Relaxed structures from a DFT study of the etch step O3(g) → O (on 1 Ir) + O2 (on 2 Ir) (O3 breaking its O-O bond) on bare Ir(111)

They can include metastable forms and reference structures, such as a clean host or a free molecule. Learned potentials proposed many of the starting structures, and made any amorphous part.

A slab (Ir64O3), relaxed in r2SCAN+rVV10 with the first 32 atoms held:
67
Lattice="10.8437 0 0 -5.4218 9.3909 0 0 0 22.5" pbc="T T F"
Ir 0 1.565 6
Ir 2.711 1.565 6
Ir 5.422 1.565 6
Ir 8.133 1.565 6
Ir -1.355 3.913 6
Ir 1.355 3.913 6
Ir 4.066 3.913 6
Ir 6.777 3.913 6
Ir -2.711 6.261 6
Ir 0 6.261 6
Ir 2.711 6.261 6
Ir 5.422 6.261 6
Ir -4.066 8.608 6
Ir -1.355 8.608 6
Ir 1.355 8.608 6
Ir 4.066 8.608 6
Ir 1.355 0.783 8.213
Ir 4.066 0.783 8.213
Ir 6.777 0.783 8.213
Ir 9.488 0.783 8.213
Ir 0 3.13 8.213
Ir 2.711 3.13 8.213
Ir 5.422 3.13 8.213
Ir 8.133 3.13 8.213
Ir -1.356 5.478 8.213
Ir 1.355 5.478 8.213
Ir 4.066 5.478 8.213
Ir 6.777 5.478 8.213
Ir -2.711 7.826 8.213
Ir 0 7.826 8.213
Ir 2.711 7.826 8.213
Ir 5.422 7.826 8.213
Ir 1.352 2.348 10.389
Ir 4.061 2.349 10.39
Ir 6.769 2.345 10.39
Ir 9.481 2.353 10.38
Ir -2.715 4.712 10.409
Ir -0.005 4.715 10.416
Ir 2.706 4.697 10.39
Ir 5.417 4.697 10.391
Ir -4.057 7.039 10.409
Ir -1.353 7.045 10.378
Ir 1.329 7.033 10.423
Ir 4.058 7.043 10.389
Ir -2.697 9.381 10.418
Ir -0.027 9.378 10.422
Ir 2.691 9.384 10.382
Ir 5.419 9.39 10.379
Ir -0.01 1.56 12.561
Ir 2.695 1.585 12.567
Ir 5.427 1.586 12.568
Ir 8.128 1.554 12.565
Ir -1.371 3.87 12.554
Ir 1.365 3.892 12.567
Ir 4.066 3.914 12.573
Ir 6.769 3.905 12.568
Ir 0.018 6.22 12.635
Ir -2.707 6.262 12.598
Ir 2.73 6.257 12.567
Ir 5.411 6.259 12.567
Ir -4.111 8.619 12.554
Ir -1.381 8.643 12.636
Ir 1.371 8.619 12.562
Ir 4.056 8.611 12.566
O -1.64 8.233 14.546
O -0.488 6.213 14.559
O -1.8 6.776 14.662
